Relaxed structures: amorphous Sb49Te29Se22

A learned potential made each cell by melting and quenching, and DFT then relaxed it at 0 K.

A cell of the glass, with its volume free (Sb48Se22Te29), relaxed in r2SCAN+rVV10:
99
Lattice="14.8546 0 0 0 14.8546 0 0 0 14.8546" pbc="T T T"
Sb 9.528 1.025 0.173
Te 2.941 5.772 0.221
Sb 10.258 5.392 0.461
Se 12.059 1.273 0.641
Sb 6.405 11.314 0.743
Se 4.7 9.285 1.032
Sb 5.266 2.396 1.102
Te 9.568 13.255 1.319
Te 14.789 3.271 1.695
Te 3.467 0.087 1.754
Te 9.323 7.721 1.827
Sb 12.405 13.454 1.767
Te 0.756 8.962 2.119
Sb 13.181 7.07 2.323
Se 7.076 1.358 2.646
Sb 0.914 5.952 2.727
Sb 5.265 13.063 2.822
Sb 0.348 0.524 2.906
Te 11.624 4.549 2.94
Sb 6.207 6.309 2.939
Sb 3.116 11.106 2.92
Te 11.926 10.863 3.213
Se 8.129 4.544 3.292
Te 4.305 4.349 3.826
Te 8.104 10.666 3.796
Te 12.516 0.582 4.111
Sb 9.788 6.314 4.337
Te 1.088 12.705 4.336
Sb 14.339 10.13 4.435
Sb 8.186 13.476 4.661
Sb 6.604 2.71 4.886
Sb 1.476 2.211 4.964
Se 6.814 7.465 5.236
Se 12.965 7.675 5.224
Se 3.028 7.934 5.305
Sb 4.385 10.177 5.411
Te 9.3 1.456 5.635
Sb 13.837 3.563 5.667
Sb 0.197 6.188 5.713
Te 4.579 0.682 5.959
Sb 9.769 10.215 6.028
Sb 13.457 13.845 6.393
Sb 4.724 6.388 6.549
Se 10.018 12.783 6.482
Sb 6.059 13.208 6.623
Te 10.655 4.526 6.979
Sb 2.623 11.821 7.073
Te 0.905 0.54 7.176
Sb 7.383 9.829 7.675
Te 13.171 10.58 7.659
Te 2.56 4.265 7.794
Sb 0.941 9.54 7.855
Te 6.679 3.967 8.033
Sb 9.108 2.39 8.3
Sb 14.776 3.304 8.445
Sb 11.573 6.784 8.454
Sb 4.475 2.185 8.621
Sb 7.914 14.068 8.625
Se 8.54 7.682 8.651
Te 14.348 6.227 8.849
Se 4.662 7.883 8.8
Te 12.138 14.673 8.796
Te 4.199 11.31 9.523
Sb 7.577 11.544 10.01
Se 11.769 3.053 10.112
Sb 12.96 12.196 10.057
Se 0.643 12.796 10.249
Sb 6.54 6.757 10.261
Sb 3.696 13.998 10.31
Se 6.143 0.193 10.378
Se 10.112 11.204 10.503
Sb 1.357 10.298 10.67
Sb 11.723 5.456 11.02
Se 2.17 6.839 11.398
Sb 9.628 8.373 11.43
Te 13.537 9.059 11.358
Sb 14.533 0.972 11.707
Te 4.195 3.258 11.671
Se 7.087 8.799 11.891
Se 9.274 5.727 12.034
Te 9.853 0.41 12.192
Te 0.34 3.72 12.188
Sb 6.913 2.981 12.585
Sb 4.39 5.951 12.554
Sb 12.11 2.209 12.683
Sb 9.934 12.229 13.043
Se 5.724 12.233 13.289
Sb 3.616 13.857 13.359
Te 12.686 12.597 13.492
Sb 3.468 9.674 13.559
Sb 1.298 7.687 13.71
Se 10.181 9.543 13.935
Se 0.639 0.282 14.02
Se 6.308 0.885 14.035
Sb 12.833 9.6 14.048
Te 1.77 11.793 14.197
Sb 1.767 2.719 14.435
Te 12.776 6.413 14.363
Se 6.661 4.675 14.481

A cell of the glass, with its volume free (Sb50Se22Te29), relaxed in r2SCAN+rVV10:
101
Lattice="14.8932 0 0 0 14.8932 0 0 0 14.8932" pbc="T T T"
Se 14.644 14.27 0.091
Te 8.263 10.594 0.257
Sb 4.394 12.594 0.3
Sb 3.026 4.066 0.408
Te 8.318 0.411 0.519
Te 7.522 6.552 0.817
Sb 5.568 9.954 0.837
Se 13.715 2.921 1.097
Sb 12.38 6.454 1.075
Sb 14.595 11.624 1.058
Sb 10.993 2.039 1.301
Sb 1.76 7.71 1.32
Se 2.694 1.662 1.551
Sb 10.394 12.882 1.784
Se 14.45 8.867 1.927
Sb 0.198 0.921 2.138
Sb 6.974 4.023 2.206
Sb 6.255 14.865 2.369
Se 11.97 14.816 2.535
Se 1.202 5.553 2.699
Se 4.585 4.909 2.952
Sb 13.555 4.839 3.242
Sb 10.283 6.818 3.156
Te 3.212 9.09 3.322
Te 12.09 11.155 3.263
Sb 9.043 9.382 3.417
Te 2.86 13.53 3.566
Te 7.309 12.556 3.747
Sb 6.547 7.8 3.764
Sb 0.082 12.478 3.786
Se 10.922 3.362 3.983
Sb 3.941 2.676 4.238
Te 7.042 1.765 4.392
Sb 0.716 9.728 4.646
Te 8.088 5.513 4.677
Te 12.455 7.171 4.851
Sb 4.492 11.653 5.093
Sb 12.425 1.626 5.209
Te 1.173 2.856 5.215
Sb 7.399 13.937 6.246
Se 10.271 0.563 6.28
Sb 9.253 9.198 6.293
Sb 2.2 0.388 6.388
Te 6.386 9.043 6.365
Se 1.402 6.788 6.462
Te 4.77 4.358 6.613
Se 2.337 10.797 6.564
Sb 10.828 5.029 6.763
Te 13.098 10.117 6.926
Te 14.579 14.131 6.863
Se 5.042 13.161 7.155
Te 13.081 3.411 7.339
Sb 8.846 11.759 7.531
Sb 11.283 13.361 7.52
Sb 2.014 4.682 7.838
Sb 8.943 3.081 8.023
Sb 5.35 2.042 8.128
Sb 3.059 8.329 8.053
Sb 13.653 7.558 8.411
Sb 0.185 11.468 8.468
Se 11.093 6.625 8.82
Te 2.671 1.547 9.124
Se 3.606 6.02 9.664
Se 1.17 9.03 9.683
Te 7.861 14.374 9.688
Se 5 10.014 9.784
Sb 10.991 2.406 9.913
Te 7.946 5.021 9.853
Sb 7.183 8.832 9.853
Se 14.767 5.192 9.97
Sb 10.68 14.406 10.186
Se 2.423 12.429 10.347
Te 14.32 0.437 10.624
Sb 5.725 3.444 10.612
Te 13.168 11.689 10.774
Sb 4.145 14.289 10.784
Sb 12.855 8.902 10.908
Te 9.268 10.736 10.901
Sb 1.732 6.129 11.608
Sb 6.977 1.084 11.862
Sb 12.749 4.719 12.05
Sb 10.294 8.375 12.117
Sb 9.324 2.719 12.237
Sb 0.826 13.325 12.333
Se 7.036 8.135 12.431
Te 2.052 3.416 12.537
Te 5.547 12.141 12.569
Sb 14.054 2.165 12.942
Sb 4.703 9.214 12.984
Sb 8.435 12.55 13.134
Te 2.936 0.148 13.219
Te 11.261 0.911 13.447
Sb 6.304 5.387 13.412
Sb 14.227 8.859 13.412
Se 4.012 6.538 13.727
Se 14.323 6.22 13.798
Te 11.456 12.254 13.936
Te 10.714 4.922 14.294
Te 2.17 11.016 14.43
Sb 11.559 9.436 14.544
Se 5.47 3.084 14.709

A cell of the glass, with its volume free (Sb48Se22Te29), relaxed in r2SCAN+rVV10:
99
Lattice="14.7764 0 0 0 14.7764 0 0 0 14.7764" pbc="T T T"
Te 10.01 5.053 0.043
Te 13.615 1.394 0.15
Sb 5.952 10.645 0.109
Te 3.651 12.456 0.052
Sb 10.496 12.249 0.567
Se 14.698 12.239 0.758
Se 6.192 5.919 0.883
Sb 3.819 7.247 0.891
Sb 0.826 4.364 1.137
Sb 13.942 6.79 1.105
Se 2.622 1.802 1.386
Te 11.485 9.554 1.733
Sb 1.837 10.689 1.978
Se 8.271 11.983 2.051
Sb 5.164 0.046 2.216
Sb 11.168 2.806 2.169
Sb 12.649 13.773 2.252
Sb 10.409 6.338 2.585
Te 4.787 9.386 2.588
Sb 8.046 14.482 2.737
Te 2.556 5.548 3.051
Te 8.044 7.75 3.275
Te 5.556 2.634 3.371
Te 13.38 4.237 3.404
Se 9.53 4.108 3.724
Se 11.096 0.693 3.861
Se 2.276 12.542 3.898
Te 0.389 8.906 3.976
Sb 9.813 9.876 3.97
Se 0.124 0.685 4.084
Sb 2.793 2.83 4.588
Te 12.609 12.031 4.575
Sb 2.844 8.458 5.339
Te 11.331 7.88 5.415
Sb 3.958 11.199 5.423
Sb 13.166 2.058 5.465
Te 7.385 14.023 5.475
Sb 7.566 2.069 5.618
Sb 0.012 13.412 5.822
Te 3.637 0.589 6.319
Te 4.438 4.607 6.26
Sb 13.47 9.576 6.446
Sb 8.046 5.975 6.57
Te 7.344 10.159 6.623
Sb 10.54 14.069 6.644
Sb 5.803 7.754 6.846
Te 0.582 3.521 6.993
Se 14.371 7.21 7.324
Te 9.996 2.066 7.525
Se 13.052 14.668 7.504
Sb 5.523 2.288 7.745
Sb 9.52 8.29 7.712
Se 0.624 11.094 7.986
Sb 3.073 12.318 8.011
Sb 1.924 8.101 8.109
Sb 1.496 1.203 8.405
Sb 2.964 5.376 8.636
Se 11.215 6.335 8.905
Te 11.664 10.317 8.932
Se 5.546 13.828 8.876
Se 9.592 13.159 8.976
Sb 7.388 4.713 9.091
Se 4.289 10.345 9.362
Sb 6.8 11.446 9.496
Sb 12.945 3.774 9.575
Sb 5.423 6.789 9.609
Sb 13.782 12.099 10.03
Sb 10.082 0.728 10.086
Sb 13.175 7.953 10.098
Sb 3.387 2.468 10.275
Te 8.005 8.684 10.536
Te 14.033 1.329 10.612
Se 7.67 1.125 10.915
Sb 9.544 5.836 10.886
Te 14.744 5.462 11.008
Te 1.682 13.563 11.085
Sb 4.439 14.49 11.196
Se 10.885 3.513 11.299
Se 0.098 10.222 11.526
Sb 3.514 11.602 12.034
Sb 1.244 2.69 12.28
Se 5.946 3.859 12.379
Te 7.166 12.175 12.409
Se 12.224 12.664 12.542
Te 11.682 7.835 12.575
Sb 9.316 10.326 12.594
Sb 11.757 0.426 12.944
Te 4.675 8.714 13.076
Sb 7.982 2.353 13.189
Sb 7.01 6.968 13.311
Te 2.693 5.132 13.625
Sb 12.684 5.394 13.614
Sb 13.622 10.421 13.889
Sb 1.507 0.455 14.239
Te 5.865 0.6 14.28
Te 0.928 8.392 14.348
Se 9.76 0.153 14.6
Se 8.43 8.815 14.575
Sb 4.788 3.54 14.751

A cell of the glass, with its volume free (Sb50Se22Te29), relaxed in r2SCAN+rVV10:
101
Lattice="14.9439 0 0 0 14.9439 0 0 0 14.9439" pbc="T T T"
Te 4.139 0.947 0.287
Se 0.909 3.409 0.355
Te 10.39 0.265 0.865
Se 7.048 12.704 1.047
Sb 13.267 2.993 1.074
Se 7.886 6.261 1.065
Sb 12.93 13.105 1.2
Sb 4.608 7.826 1.43
Te 1.887 8.373 1.876
Se 14.911 11.454 2.025
Se 3.506 12.122 1.98
Te 10.868 10.252 2.065
Sb 2.275 2.096 2.153
Te 7.058 2.278 2.239
Sb 10.816 7.416 2.208
Sb 5.178 14.041 2.325
Te 14.131 0.378 2.406
Te 3.961 4.43 2.647
Se 10.603 3.876 2.872
Sb 1.416 5.755 2.989
Sb 7.479 9.717 3.093
Sb 9.108 13.23 3.082
Sb 8.063 4.804 3.212
Sb 1.458 13.104 3.33
Te 13.309 7.476 3.589
Se 5.043 9.083 3.77
Sb 10.88 1.646 4.159
Sb 12.515 10.658 4.386
Sb 8.057 0.783 4.458
Se 11.531 13.153 4.45
Te 14.16 3.426 4.643
Se 7.475 11.802 4.669
Te 8.86 8.08 5.008
Sb 5.035 6.041 5.156
Sb 12.291 5.467 5.352
Te 3.822 0.275 5.492
Te 1.913 11.355 5.585
Sb 2.201 6.577 5.661
Te 5.986 3.533 6.169
Sb 10.547 10.307 6.448
Te 14.875 0.203 6.707
Sb 0.973 4.192 6.816
Te 11.264 2.494 6.94
Sb 6.94 9.586 6.884
Sb 12.183 14.011 7.108
Sb 2.316 13.561 7.328
Sb 3.871 2.293 7.526
Te 8.893 13.788 7.507
Te 13.914 5.994 7.648
Se 11.483 8.164 7.645
Sb 8.189 5.588 7.722
Se 12.758 11.551 7.663
Sb 0.356 9.479 7.836
Te 5.831 7.148 7.915
Te 4.95 11.796 8.003
Sb 8.838 1.61 8.14
Se 2.768 8.55 8.303
Se 5.566 0.609 9.011
Sb 14.359 1.822 9.33
Sb 9.538 7.73 9.326
Sb 8.549 10.477 9.272
Se 0.979 11.573 9.339
Sb 6.93 13.092 9.69
Se 4.873 4.042 10.001
Sb 3.303 10.488 9.988
Te 12.476 14.697 10.046
Sb 7.526 4.041 10.114
Se 1.517 0.619 10.223
Te 1.718 5.068 10.216
Se 14.084 8.541 10.179
Te 10.978 4.005 10.613
Sb 10.17 1.275 10.759
Sb 11.568 10.783 11.095
Sb 14.29 6.123 11.272
Sb 4.119 6.291 11.329
Se 7.071 9.703 11.309
Sb 4.876 1.24 11.455
Sb 11.035 8.049 11.858
Se 14.093 2.846 12.03
Te 7.449 6.128 12.042
Sb 14.363 10.575 12.044
Te 8.938 13.421 12.324
Se 2.181 8.619 12.44
Sb 2.542 12.72 12.37
Se 7.137 1.995 12.473
Te 5.256 13.409 12.468
Sb 1.55 1.969 12.576
Sb 8.692 9.07 13.276
Te 13.779 13.389 13.435
Sb 10.488 3.965 13.471
Sb 10.389 11.433 13.627
Sb 12.143 1.564 13.716
Sb 0.562 7.003 13.769
Te 3.977 5.118 13.901
Sb 6.776 4.429 14.238
Te 13.594 9.042 14.305
Sb 1.368 14.504 14.333
Sb 2.605 10.46 14.357
Se 5.098 9.718 14.622
Sb 7.827 14.906 14.567
Te 12.43 5.558 14.703

A cell of the glass, with its volume free (Sb48Se22Te29), relaxed in r2SCAN+rVV10:
99
Lattice="14.8167 0 0 0 14.8167 0 0 0 14.8167" pbc="T T T"
Te 12.98 9.439 0.068
Sb 6.292 2.618 0.211
Sb 0.683 0.669 0.443
Sb 0.068 4.262 0.369
Te 3.334 13.59 0.425
Sb 10.663 2.962 0.645
Te 5.501 10.058 0.779
Sb 11.263 13.743 0.89
Sb 1.657 11.351 1.08
Sb 6.152 12.989 1.153
Se 13.462 2.19 1.264
Te 8.099 4.542 1.296
Sb 5.355 6.769 1.509
Te 12.268 5.681 1.743
Sb 4.21 4.115 1.804
Se 9.183 8.114 1.771
Se 6.821 0.871 2.005
Sb 2.617 7.426 2.185
Te 9.096 12.477 2.246
Te 14.525 12.989 2.372
Sb 12.278 9.973 2.859
Sb 3.608 10.194 2.922
Sb 1.494 4.214 2.953
Te 1.614 1.385 3.085
Sb 7.565 9.633 3.184
Te 10.737 1.552 3.534
Se 14.64 9.134 3.618
Sb 10.813 7.613 3.786
Se 5.234 12.717 3.849
Sb 7.978 2.935 3.905
Sb 4.73 0.672 4.072
Te 6.169 7.355 4.189
Te 5.08 3.705 4.427
Sb 9.499 14.099 4.669
Te 13.062 4.325 5.148
Se 12.362 12.249 5.139
Sb 14.629 13.478 5.275
Te 1.65 11.239 5.406
Te 9.486 9.725 5.452
Te 8.746 5.167 5.625
Sb 14.694 7.455 5.747
Te 7.204 0.699 5.763
Sb 3.891 12.749 6.344
Se 3.245 0.449 6.356
Sb 3.534 7.7 6.497
Se 2.325 5.227 6.674
Se 12.379 8.056 6.727
Te 5.688 10.087 6.684
Sb 14.681 2.936 7.036
Sb 11.003 4.443 7.118
Sb 10.394 1.587 7.176
Se 12.923 0.974 7.382
Sb 7.708 8.24 7.515
Sb 11.809 11.249 7.568
Sb 1.349 9.127 7.796
Se 9.965 13.068 7.82
Te 5.512 2.905 8.399
Te 14.201 12.638 8.373
Sb 6.727 13.562 8.693
Sb 5.206 6.894 8.886
Se 14.03 4.429 9.08
Sb 3.17 4.722 9.08
Te 2.868 12.518 9.262
Sb 7.4 4.725 9.395
Sb 12.868 7.594 9.375
Sb 5.439 11.086 9.541
Te 10.201 6.49 9.557
Te 8.369 9.98 9.722
Sb 4.619 0.379 9.776
Te 1.189 1.003 9.798
Te 9.574 1.636 9.951
Te 1.453 7.202 10.129
Sb 9.137 13.592 10.297
Sb 13.42 14.755 10.394
Te 12.208 10.032 10.677
Sb 0.241 11.009 10.716
Sb 3.739 8.63 10.875
Sb 11.678 4.073 11.135
Sb 0.606 3.342 11.265
Sb 9.423 8.346 11.826
Se 4.238 4.744 12.225
Se 14.518 13.095 12.249
Se 13.287 2.151 12.314
Sb 6.959 4.6 12.259
Te 13.342 6.194 12.326
Se 5.183 0.616 12.351
Se 5.451 11.59 12.354
Sb 3.069 12.794 12.381
Se 7.278 7.138 12.864
Se 2.055 10.428 12.888
Sb 7.012 13.613 12.976
Se 10.019 4.453 13.172
Sb 4.14 7.088 13.338
Sb 11.459 11.598 13.63
Te 8.843 10.677 13.797
Te 9.868 0.622 13.907
Se 1.933 2.652 14.021
Sb 11.307 6.945 14.21
Se 1.759 7.09 14.497

A cell of the glass, with its volume free (Sb50Se22Te29), relaxed in r2SCAN+rVV10:
101
Lattice="15.0226 0 0 0 15.0226 0 0 0 15.0226" pbc="T T T"
Te 2.577 12.372 0.081
Te 10.795 4.182 0.23
Te 8.715 13.415 0.43
Sb 9.365 10.635 0.552
Sb 9.204 6.435 0.759
Sb 0.503 2.689 0.985
Sb 6.674 4.992 1.104
Te 14.084 5.227 1.262
Sb 3.769 9.111 1.576
Sb 2.159 14.711 1.577
Se 7.466 2.601 1.684
Se 12.408 8.424 1.992
Te 13.442 0.987 2.243
Sb 10.59 1.377 2.395
Sb 15.017 11.291 2.631
Sb 4.917 14.557 2.572
Sb 6.319 8.178 2.768
Sb 0.144 7.485 2.858
Sb 12.046 10.936 2.922
Te 3.034 6.748 2.985
Te 8.057 10.377 3.101
Sb 5.326 2.327 3.152
Sb 10.865 6.604 3.153
Te 1.615 2.925 3.552
Se 0.867 13.584 3.554
Te 3.633 10.895 3.938
Te 10.63 14.022 4.041
Se 10.768 3.222 4.258
Sb 13.769 3.169 4.278
Te 7.583 5.584 4.776
Sb 0.963 9.947 4.997
Te 7.461 1.68 5.062
Te 14.164 6.146 5.229
Sb 9.353 8.03 5.185
Sb 5.032 8.829 5.316
Sb 7.017 13.047 5.385
Sb 13.116 13.951 5.529
Te 4.361 14.116 5.51
Te 11.32 10.39 5.57
Sb 10.347 1.75 6.407
Sb 1.404 0.741 6.566
Sb 13.551 1.584 6.722
Se 10.813 6.273 6.67
Sb 1.521 5.891 6.839
Sb 13.663 9.126 6.847
Te 6.714 10.571 6.785
Te 0.923 12.24 6.842
Se 2.926 2.805 7.142
Sb 6.139 5.593 7.207
Sb 5.951 1.154 7.366
Sb 8.085 14.25 7.828
Se 1.312 8.265 7.933
Te 11.897 13.281 7.956
Sb 10.171 3.802 8.351
Se 14.924 4.617 8.45
Te 7.779 7.467 8.489
Sb 12.165 7.321 8.624
Sb 3.473 11.022 8.622
Sb 13.973 11.381 8.721
Te 7.309 3.51 8.823
Se 10.619 9.352 9.223
Te 1.208 14.852 9.231
Sb 4.031 13.858 9.363
Sb 1.987 3.278 9.533
Se 3.421 5.53 9.549
Se 6.818 12.797 9.653
Se 10.158 1.505 9.782
Se 1.513 10.885 10.3
Sb 12.673 1.412 10.358
Sb 1.4 7.05 10.451
Te 5.076 9.389 10.482
Te 4.878 1.912 11.013
Sb 7.601 6.482 11.166
Se 10.002 12.701 11.235
Se 13.911 8.41 11.258
Se 10.074 5.582 11.442
Sb 11.956 10.166 11.382
Sb 12.412 13.77 11.458
Sb 7.906 14.257 11.55
Sb 8.286 9.302 11.79
Se 3.717 13.196 11.857
Sb 2.771 9.149 12.066
Sb 4.727 4.467 12.524
Se 12.443 2.759 12.632
Te 0.699 5.022 12.634
Sb 9.853 3.274 12.668
Sb 3.541 0.511 13.063
Se 10.561 8.815 13.076
Te 14.966 0.229 13.188
Sb 0.341 12.421 13.273
Sb 13.657 6.898 13.512
Se 7.134 4.464 13.597
Sb 6.453 12.954 13.76
Te 4.421 7.26 13.954
Sb 12.336 14.652 14.176
Te 7.053 9.533 14.348
Se 5.7 0.334 14.572
Te 0.475 8.622 14.815
Se 13.191 12.204 14.772
Te 3.666 3.373 14.971
Sb 2.111 5.973 15.014
